Relaxed point defects in AgCuHgSiSe4 (I-4)

Each is one defect in a periodic cell, named by the atoms that it adds and removes. Nearby atoms may have rearranged, and its site needn't be the most stable one. Unless it was free, the lattice is the bulk crystal's, which may come from another functional.

One interstitial Ni atom (Ag6Cu6Hg6NiSe24Si6, charge +2, atomic moments summing to 1.8 μB), loosely relaxed in r2SCAN:
49
Lattice="2.9323 -8.797 -5.6034 2.9323 8.797 -5.6034 8.797 -2.9323 5.6034" pbc="T T T"
Si 8.685 -0.132 -8.457
Hg 5.844 -3.055 -8.421
Se 4.334 -4.734 -6.962
Se 7.299 -1.25 -7.027
Se 4.342 1.241 -7.028
Cu 5.773 5.835 -5.673
Cu 5.903 -5.939 -5.623
Ag 8.778 -2.885 -5.628
Ag 14.57 -2.879 -5.626
Cu 5.835 0.022 -5.617
Se 6.988 -4.252 -4.254
Se 4.663 -7.456 -4.248
Se 12.948 -4.325 -4.191
Se 4.657 -1.557 -4.229
Se 10.54 -1.554 -4.222
Se 7.079 1.522 -4.212
Se 4.669 4.255 -4.204
Hg 8.726 5.59 -2.936
Hg 2.965 -5.886 -2.838
Hg 8.735 -5.479 -2.771
Si 5.829 -2.903 -2.792
Si 11.778 -2.905 -2.826
Hg 8.768 -0.054 -2.789
Si 5.848 2.859 -2.805
Hg 3.024 -0.069 -2.733
Ni 9.121 -8.005 -2.468
Se 10.261 -10 -1.623
Se 7.111 -7.69 -1.416
Se 4.447 -4.13 -1.426
Se 10.442 -4.046 -1.351
Se 1.317 -1.714 -1.405
Se 7.195 -1.707 -1.357
Se 10.3 1.743 -1.446
Se 7.183 4.1 -1.367
Se 4.549 1.66 -1.343
Ag 11.704 0.041 -0.066
Cu 8.777 -8.806 -0.031
Ag 11.727 -5.907 -0.011
Ag 5.828 -5.804 0.017
Cu 8.824 -2.854 -0.04
Cu 8.826 3.017 -0.039
Ag 5.869 -0.025 0.274
Se 7.667 -4.505 1.312
Se 9.996 -7.275 1.386
Se 4.061 -1.503 1.393
Se 10.153 -1.478 1.4
Se 7.755 1.332 1.44
Si 8.797 -5.891 2.774
Si 8.965 -0.097 2.754

One interstitial Ni atom (Ag6Cu6Hg6NiSe24Si6, charge +4), relaxed in r2SCAN:
49
Lattice="2.9323 -8.797 -5.6034 2.9323 8.797 -5.6034 8.797 -2.9323 5.6034" pbc="T T T"
Hg 5.835 -3.004 -8.467
Si 8.628 -0.06 -8.382
Se 4.355 -4.695 -7.001
Se 7.261 -1.239 -7.003
Se 4.319 1.257 -7.022
Ag 14.525 -2.881 -5.672
Cu 5.865 -5.92 -5.593
Ag 2.977 -2.968 -5.585
Ag 8.728 -2.837 -5.583
Cu 5.826 0.072 -5.615
Ag 3.016 3.092 -5.636
Se 10.558 -1.556 -4.252
Se 4.606 -7.453 -4.248
Se 7.04 -4.32 -4.228
Se 12.915 -4.34 -4.231
Se 4.703 -1.554 -4.233
Se 7.089 1.561 -4.214
Se 4.78 4.407 -4.209
Ni 8.784 -8.371 -2.891
Hg 2.946 -5.846 -2.827
Hg 8.826 -5.629 -2.814
Si 5.887 -2.913 -2.814
Si 11.774 -2.912 -2.826
Hg 2.99 -0.098 -2.826
Hg 8.855 0.005 -2.847
Si 5.862 2.908 -2.82
Hg 8.836 5.341 -2.813
Se 10.222 -9.945 -1.685
Se 7.145 -7.655 -1.397
Se 4.491 -4.104 -1.426
Se 10.432 -4.118 -1.385
Se 1.379 -1.68 -1.374
Se 7.288 -1.706 -1.428
Se 4.448 1.736 -1.448
Se 10.337 1.78 -1.444
Se 7.136 4.1 -1.289
Cu 8.818 -8.819 -0.068
Cu 8.904 -2.84 -0.081
Ag 5.785 -0.051 -0.104
Cu 3.04 -2.816 -0.007
Cu 8.759 2.931 0.007
Ag 5.846 -5.738 0.061
Se 7.77 -4.482 1.305
Se 10.185 -1.392 1.338
Se 10.014 -7.266 1.368
Se 7.629 1.264 1.397
Se 4.258 -1.351 1.622
Si 8.991 -0.075 2.74
Si 8.865 -5.885 2.795

One interstitial Ni atom (Ag6Cu6Hg6NiSe24Si6, charge +1, atomic moments summing to 0.9 μB), relaxed in r2SCAN:
49
Lattice="2.9323 -8.797 -5.6034 2.9323 8.797 -5.6034 8.797 -2.9323 5.6034" pbc="T T T"
Si 8.704 -0.149 -8.45
Hg 5.868 -3.044 -8.413
Se 4.339 -4.73 -6.961
Se 7.303 -1.238 -7.017
Se 4.338 1.255 -7.032
Cu 5.77 5.825 -5.681
Cu 5.912 -5.952 -5.649
Ag 8.763 -2.881 -5.606
Ag 14.586 -2.894 -5.604
Cu 5.823 0.036 -5.615
Cu 11.697 -0.016 -5.632
Se 6.974 -4.261 -4.262
Se 4.688 -7.467 -4.244
Se 12.94 -4.323 -4.185
Se 4.659 -1.559 -4.24
Se 10.527 -1.547 -4.217
Se 7.078 1.529 -4.223
Se 4.658 4.247 -4.22
Hg 8.744 5.589 -2.911
Hg 2.993 -5.891 -2.831
Hg 8.747 -5.487 -2.8
Si 5.836 -2.896 -2.802
Si 11.776 -2.891 -2.824
Hg 3.014 -0.077 -2.754
Hg 8.769 -0.028 -2.77
Si 5.848 2.866 -2.815
Si 11.728 2.897 -2.832
Ni 9.173 -7.976 -2.442
Se 10.267 -9.999 -1.606
Se 7.132 -7.69 -1.428
Se 4.459 -4.118 -1.425
Se 10.439 -4.036 -1.355
Se 1.315 -1.726 -1.408
Se 7.186 -1.693 -1.366
Se 4.555 1.644 -1.362
Se 10.303 1.757 -1.43
Se 7.163 4.108 -1.371
Cu 8.805 -2.861 -0.057
Ag 11.711 -5.906 -0.014
Ag 5.839 -5.817 -0.002
Ag 11.679 0.019 -0.05
Cu 8.809 3.04 -0.044
Ag 5.845 -0.021 0.308
Se 7.668 -4.512 1.311
Se 9.998 -7.289 1.393
Se 4.059 -1.527 1.398
Se 10.12 -1.49 1.405
Se 7.76 1.327 1.419
Si 8.955 -0.085 2.76

One interstitial Ni atom (Ag16Cu16Hg16NiSe64Si16), relaxed in r2SCAN:
129
Lattice="0 -11.7294 -11.2068 -11.7294 0 -11.2068 11.7294 0 -11.2068" pbc="T T T"
Se -1.575 -10.563 -29.443
Cu -0.012 -5.869 -27.994
Se -4.691 -10.16 -26.615
Se 1.161 -10.159 -26.63
Se -1.203 -7.437 -26.625
Hg 2.911 -11.725 -25.293
Si -5.878 -8.809 -25.179
Si -0.017 -8.798 -25.188
Si -0.019 -2.942 -25.185
Se -7.275 -9.995 -23.801
Se -1.42 -10.002 -23.83
Se 4.472 -9.998 -23.842
Se -4.463 -7.611 -23.825
Se 1.373 -7.597 -23.814
Se -1.394 -4.162 -23.81
Ag -0.029 -11.715 -22.42
Cu -8.82 -8.82 -22.372
Cu -2.963 -8.835 -22.393
Cu 2.935 -8.806 -22.432
Ag -0.003 -5.858 -22.365
Cu -2.971 -3.055 -22.401
Ag -0.053 -0.117 -22.334
Se -10.02 -10.387 -21.016
Se -4.15 -10.376 -21.002
Se 1.723 -10.336 -21.027
Se 7.569 -10.33 -21.026
Se 4.146 -7.264 -21.036
Se -7.638 -7.242 -21.003
Se -1.788 -7.247 -21.043
Se -4.26 -4.5 -21.015
Se 1.813 -4.532 -21.038
Se -1.896 -1.441 -20.971
Ni -2.233 -3.66 -19.839
Hg -0.071 -8.814 -19.707
Si -8.782 -11.715 -19.599
Si 2.89 -11.701 -19.582
Si 8.705 -11.726 -19.594
Hg -5.844 -8.753 -19.62
Hg 5.856 -8.791 -19.648
Si 2.965 -5.899 -19.608
Si 8.783 -5.864 -19.582
Si -2.897 -5.83 -19.593
Hg 0.19 -2.975 -19.504
Se 1.556 -7.11 -18.261
Se -7.4 -10.518 -18.22
Se -1.561 -10.538 -18.198
Se 4.295 -10.522 -18.207
Se -10.218 -7.071 -18.214
Se 7.401 -7.062 -18.197
Se -4.341 -7.031 -18.226
Se -7.441 -4.687 -18.194
Se 4.338 -4.69 -18.222
Se -4.436 -1.17 -18.223
Se 1.56 -1.139 -18.169
Se -1.504 -4.889 -18.008
Ag -2.911 -2.913 -17.102
Ag -2.929 -8.743 -16.856
Ag 2.975 -2.921 -16.882
Cu -5.852 -11.701 -16.791
Cu 5.809 -11.705 -16.759
Ag -8.802 -8.793 -16.827
Ag 2.909 -8.806 -16.802
Ag 8.802 -8.816 -16.84
Cu 5.848 -5.884 -16.78
Cu -5.842 -5.838 -16.776
Ag 8.779 -2.944 -16.819
Cu -0.06 0.001 -16.766
Cu 0.257 -5.986 -16.622
Se -4.653 -4.227 -15.47
Se 1.169 -10.18 -15.388
Se -4.659 -10.14 -15.425
Se -7.049 -7.417 -15.426
Se -1.17 -7.448 -15.376
Se 4.659 -7.44 -15.405
Se -10.556 -4.299 -15.411
Se 1.26 -4.251 -15.377
Se 7.022 -4.305 -15.408
Se -7.088 -1.561 -15.401
Se -1.231 -1.615 -15.449
Se 4.677 -1.541 -15.424
Hg -8.813 -5.876 -14.073
Hg 8.793 -5.853 -14.085
Hg -2.961 -5.83 -14.125
Hg -2.93 -0.019 -14.097
Hg -2.955 -11.721 -14.047
Si -5.864 -8.788 -13.998
Hg 2.934 -5.898 -14.024
Si -5.869 -2.929 -14
Si -0.02 -2.929 -13.987
Si 5.846 -2.916 -13.991
Si -0.01 -8.828 -13.94
Se -1.387 -10.038 -12.556
Se -4.46 -7.585 -12.638
Se 1.381 -7.615 -12.578
Se -7.249 -4.142 -12.632
Se -1.405 -4.139 -12.62
Se 4.428 -4.074 -12.607
Se -10.358 -1.755 -12.587
Se 7.262 -1.756 -12.613
Se -4.479 -1.733 -12.62
Se 1.356 -1.704 -12.619
Ag 5.732 -5.94 -11.374
Ag 5.878 -0.012 -11.252
Cu -2.941 -8.785 -11.211
Ag -5.858 -5.869 -11.233
Ag -0.011 -5.864 -11.226
Cu -8.775 -2.935 -11.222
Cu -2.942 -2.929 -11.213
Cu 2.876 -2.903 -11.191
Ag -5.876 -0.012 -11.232
Se -1.764 -7.229 -9.809
Se -4.121 -4.495 -9.814
Se 1.722 -4.488 -9.808
Se -7.616 -1.38 -9.806
Se -1.766 -1.369 -9.808
Se 4.061 -1.312 -9.84
Hg -0.031 -8.8 -8.454
Hg -5.856 -2.933 -8.458
Hg -0.026 -2.931 -8.462
Hg 5.72 -2.916 -8.486
Si 2.902 -5.868 -8.384
Si -2.951 -0.004 -8.376
Se -1.55 -4.669 -6.998
Se -4.338 -1.199 -6.993
Se 1.508 -1.185 -7.007
Ag 2.91 -2.921 -5.636
Cu -0.024 -0.01 -5.569
Se -1.21 -1.571 -4.191
Hg 2.907 -0.01 -2.83
